Relaxed structures: P21/m TiS3(001) on P-4m2 AlInAs2(100) [zincblende (110)]

3 cells of TiS3(001) on 2 of AlInAs2(100), with [1-10] along [001]; the film is strained by −0.4% and −3.7% in the plane and +1.1% along its normal. The learned potential PET-MAD placed the film on the substrate, for up to three pairs of terminations. DFT then relaxed up to 6 Å on each side of the interface, with the rest of the substrate held and the rest of the film rigid, and the same atoms of each slab alone.

The interface (12 Al, 24 As, 12 In, 54 S and 18 Ti atoms), relaxed in r2SCAN+rVV10:
120
Lattice="0 5.8982 0 -8.2796 0 0 0 0 61.44" pbc="T T F"
As -6.212 4.077 6.528
As -2.072 4.077 6.528
In -4.142 5.458 7.182
In -0.002 5.458 7.182
Al -6.208 2.947 8.71
Al -2.068 2.947 8.71
As -8.278 1.599 8.774
As -4.139 1.599 8.774
As -6.206 4.267 10.831
As -2.066 4.267 10.831
In -8.275 5.884 10.87
In -4.136 5.884 10.87
As -4.14 1.601 12.915
As 0 1.601 12.915
Al -6.21 2.949 12.915
Al -2.07 2.949 12.915
In -4.14 0 14.985
In 0 0 14.985
As -6.21 4.297 14.985
As -2.07 4.297 14.985
As -4.14 1.601 17.055
As 0 1.601 17.055
Al -6.21 2.949 17.055
Al -2.07 2.949 17.055
In -4.14 0 19.125
In 0 0 19.125
As -6.21 4.297 19.125
As -2.07 4.297 19.125
As -4.14 1.601 21.195
As 0 1.601 21.195
Al -6.21 2.949 21.195
Al -2.07 2.949 21.195
In -4.14 0 23.265
In 0 0 23.265
As -6.21 4.297 23.265
As -2.07 4.297 23.265
As 0 1.623 25.293
Al -6.193 2.945 25.328
Al -2.087 2.943 25.331
As -4.14 1.579 25.375
In -0.018 5.859 27.302
As -6.198 4.334 27.367
As -2.076 4.304 27.391
In -4.125 5.877 27.478
As -0.017 1.596 29.265
Al -6.297 2.914 29.346
As -4.12 1.731 29.45
Al -2.013 2.956 29.432
S -5.333 5.13 31.525
S -6.543 3.378 31.584
S -1.066 5.277 31.566
S -3.924 1.262 31.693
S -2.318 3.446 31.663
S -8.03 1.277 31.8
Ti -1.736 1.288 33.04
Ti -4.509 3.326 33.062
Ti -7.375 5.282 33.071
S -5.926 1.334 34.038
S -3.164 5.274 34.024
S -0.398 3.299 34.052
S -3.164 2.332 34.834
S -5.912 4.278 34.831
S -0.415 0.339 34.896
Ti -4.541 0.352 35.815
Ti -7.301 2.318 35.815
Ti -1.782 4.284 35.815
S -2.562 0.199 37.308
S -6.511 0.526 37.335
S -5.322 2.166 37.308
S -0.991 2.493 37.335
S -8.082 4.132 37.308
S -3.751 4.458 37.335
S -0.445 0.268 40.4
S -4.386 0.591 40.428
S -3.205 2.234 40.4
S -7.146 2.557 40.428
S -5.965 4.2 40.4
S -1.627 4.523 40.428
Ti -2.408 0.44 41.919
Ti -5.168 2.406 41.919
Ti -7.928 4.372 41.919
S -6.551 0.438 42.861
S -1.031 2.404 42.861
S -3.791 4.37 42.861
S -3.788 1.422 43.708
S -6.548 3.388 43.708
S -1.028 5.354 43.708
Ti -7.93 1.421 44.651
Ti -2.41 3.388 44.651
Ti -5.17 5.354 44.651
S -5.951 1.269 46.144
S -0.431 3.235 46.144
S -3.191 5.201 46.144
S -1.62 1.596 46.171
S -4.38 3.562 46.171
S -7.14 5.528 46.171
S -3.834 1.338 49.236
S -6.594 3.304 49.236
S -1.074 5.27 49.236
S -7.775 1.661 49.265
S -2.256 3.627 49.265
S -5.016 5.593 49.265
Ti -5.797 1.51 50.756
Ti -0.277 3.476 50.756
Ti -3.037 5.442 50.756
S -1.657 1.507 51.692
S -4.417 3.473 51.692
S -7.177 5.439 51.692
S -4.416 0.525 52.528
S -7.176 2.492 52.528
S -1.656 4.458 52.528
Ti -0.278 0.525 53.472
Ti -3.038 2.491 53.472
Ti -5.798 4.457 53.472
S -6.586 0.371 54.962
S -2.244 0.69 54.983
S -1.066 2.337 54.962
S -5.003 2.656 54.983
S -3.826 4.303 54.962
S -7.763 4.622 54.983

The strained slab of P21/m TiS3(001) alone (54 S and 18 Ti atoms), relaxed in r2SCAN+rVV10:
72
Lattice="0 5.8982 0 -8.2796 0 0 0 0 38.4" pbc="T T F"
S -8.09 1.194 7.508
S -3.749 1.506 7.499
S -2.571 3.16 7.508
S -6.508 3.472 7.499
S -5.33 5.127 7.508
S -0.989 5.438 7.499
Ti -1.781 1.348 9.007
Ti -4.541 3.314 9.007
Ti -7.301 5.28 9.007
S -5.922 1.347 9.945
S -0.402 3.313 9.945
S -3.162 5.279 9.945
S -0.401 0.365 10.791
S -3.16 2.331 10.791
S -5.92 4.297 10.791
Ti -4.541 0.364 11.728
Ti -7.301 2.33 11.728
Ti -1.781 4.297 11.728
S -2.561 0.212 13.221
S -6.511 0.539 13.248
S -5.321 2.178 13.221
S -0.991 2.505 13.248
S -8.081 4.144 13.221
S -3.751 4.471 13.248
S -0.444 0.281 16.313
S -4.386 0.604 16.341
S -3.204 2.247 16.313
S -7.146 2.57 16.341
S -5.964 4.213 16.313
S -1.626 4.536 16.341
Ti -2.407 0.453 17.832
Ti -5.167 2.419 17.832
Ti -7.927 4.385 17.832
S -6.55 0.451 18.775
S -1.03 2.417 18.775
S -3.79 4.383 18.775
S -3.788 1.435 19.621
S -6.548 3.401 19.621
S -1.028 5.367 19.621
Ti -7.93 1.434 20.564
Ti -2.41 3.4 20.564
Ti -5.17 5.367 20.564
S -5.95 1.282 22.057
S -1.62 1.609 22.084
S -0.431 3.248 22.057
S -4.38 3.575 22.084
S -3.19 5.214 22.057
S -7.14 5.541 22.084
S -3.833 1.351 25.149
S -6.593 3.317 25.149
S -1.073 5.283 25.149
S -7.775 1.674 25.178
S -2.255 3.64 25.178
S -5.015 5.606 25.178
Ti -5.796 1.522 26.669
Ti -0.277 3.489 26.669
Ti -3.037 5.455 26.669
S -1.657 1.52 27.605
S -4.416 3.486 27.605
S -7.176 5.452 27.605
S -4.416 0.538 28.441
S -7.176 2.504 28.441
S -1.656 4.471 28.441
Ti -0.278 0.538 29.385
Ti -3.038 2.504 29.385
Ti -5.798 4.47 29.385
S -6.585 0.384 30.875
S -2.243 0.703 30.896
S -1.065 2.35 30.875
S -5.003 2.669 30.896
S -3.825 4.316 30.875
S -7.763 4.635 30.896

The interface (12 Al, 24 As, 12 In, 54 S and 18 Ti atoms), relaxed in r2SCAN+rVV10:
120
Lattice="0 5.8982 0 -8.2796 0 0 0 0 64" pbc="T T F"
As -4.144 1.471 7.189
As -0.004 1.471 7.189
Al -6.213 2.555 7.932
Al -2.074 2.555 7.932
In -8.278 0.035 9.42
In -4.138 0.035 9.42
As -6.209 4.321 9.599
As -2.07 4.321 9.599
As -4.14 1.577 11.586
As 0 1.577 11.586
Al -6.21 2.933 11.641
Al -2.07 2.933 11.641
In -4.14 0 13.684
In 0 0 13.684
As -6.21 4.297 13.684
As -2.07 4.297 13.684
As -4.14 1.601 15.754
As 0 1.601 15.754
Al -6.21 2.949 15.754
Al -2.07 2.949 15.754
In -4.14 0 17.824
In 0 0 17.824
As -6.21 4.297 17.824
As -2.07 4.297 17.824
As -4.14 1.601 19.894
As 0 1.601 19.894
Al -6.21 2.949 19.894
Al -2.07 2.949 19.894
In -4.14 0 21.964
In 0 0 21.964
As -6.21 4.297 21.964
As -2.07 4.297 21.964
As -4.14 1.601 24.034
As 0 1.601 24.034
Al -6.21 2.949 24.034
Al -2.07 2.949 24.034
As -6.21 4.288 26.101
As -2.071 4.285 26.106
In -4.139 5.897 26.1
In -0.002 5.896 26.099
As -4.14 1.615 28.193
As -0.003 1.616 28.19
Al -6.21 2.975 28.211
Al -2.07 2.978 28.223
In -4.151 5.513 29.836
In -0.021 5.516 29.835
As -6.226 4.102 30.382
As -2.086 4.091 30.412
S -2.03 1.481 33.401
S -5.947 1.794 33.399
S -7.574 5.423 33.409
S -3.213 5.724 33.414
S -4.78 3.453 33.461
S -0.421 3.734 33.463
Ti -3.993 1.636 34.928
Ti -6.744 3.601 34.935
Ti -1.239 5.562 34.926
S -8.132 1.632 35.865
S -2.614 3.599 35.866
S -5.375 5.569 35.865
S -2.612 0.652 36.712
S -5.373 2.613 36.719
S -8.132 4.588 36.715
Ti -6.753 0.651 37.65
Ti -1.233 2.617 37.65
Ti -3.993 4.583 37.65
S -4.774 0.498 39.143
S -7.533 2.465 39.143
S -2.014 4.431 39.143
S -0.443 0.826 39.17
S -3.203 2.792 39.17
S -5.963 4.758 39.17
S -2.656 0.567 42.235
S -5.416 2.533 42.235
S -8.176 4.499 42.235
S -6.598 0.89 42.264
S -1.078 2.856 42.264
S -3.838 4.822 42.264
Ti -4.62 0.739 43.755
Ti -7.379 2.705 43.755
Ti -1.86 4.671 43.755
S -0.483 0.737 44.697
S -3.242 2.703 44.697
S -6.002 4.669 44.697
S -6 1.721 45.543
S -0.48 3.687 45.543
S -3.24 5.653 45.543
Ti -1.862 1.72 46.486
Ti -4.622 3.687 46.486
Ti -7.382 5.653 46.486
S -8.162 1.568 47.98
S -3.832 1.895 48.007
S -2.643 3.534 47.98
S -6.592 3.861 48.007
S -5.402 5.5 47.98
S -1.072 5.828 48.007
S -6.045 1.637 51.071
S -1.707 1.96 51.1
S -0.526 3.603 51.071
S -4.467 3.926 51.1
S -3.285 5.569 51.071
S -7.227 5.892 51.1
Ti -8.008 1.809 52.591
Ti -2.489 3.775 52.591
Ti -5.249 5.741 52.591
S -3.869 1.806 53.528
S -6.628 3.772 53.528
S -1.109 5.738 53.528
S -6.628 0.825 54.364
S -1.108 2.791 54.364
S -3.868 4.757 54.364
Ti -2.49 0.824 55.307
Ti -5.25 2.79 55.307
Ti -8.01 4.756 55.307
S -0.518 0.67 56.797
S -4.455 0.989 56.819
S -3.278 2.636 56.797
S -7.215 2.955 56.819
S -6.037 4.603 56.797
S -1.695 4.921 56.819
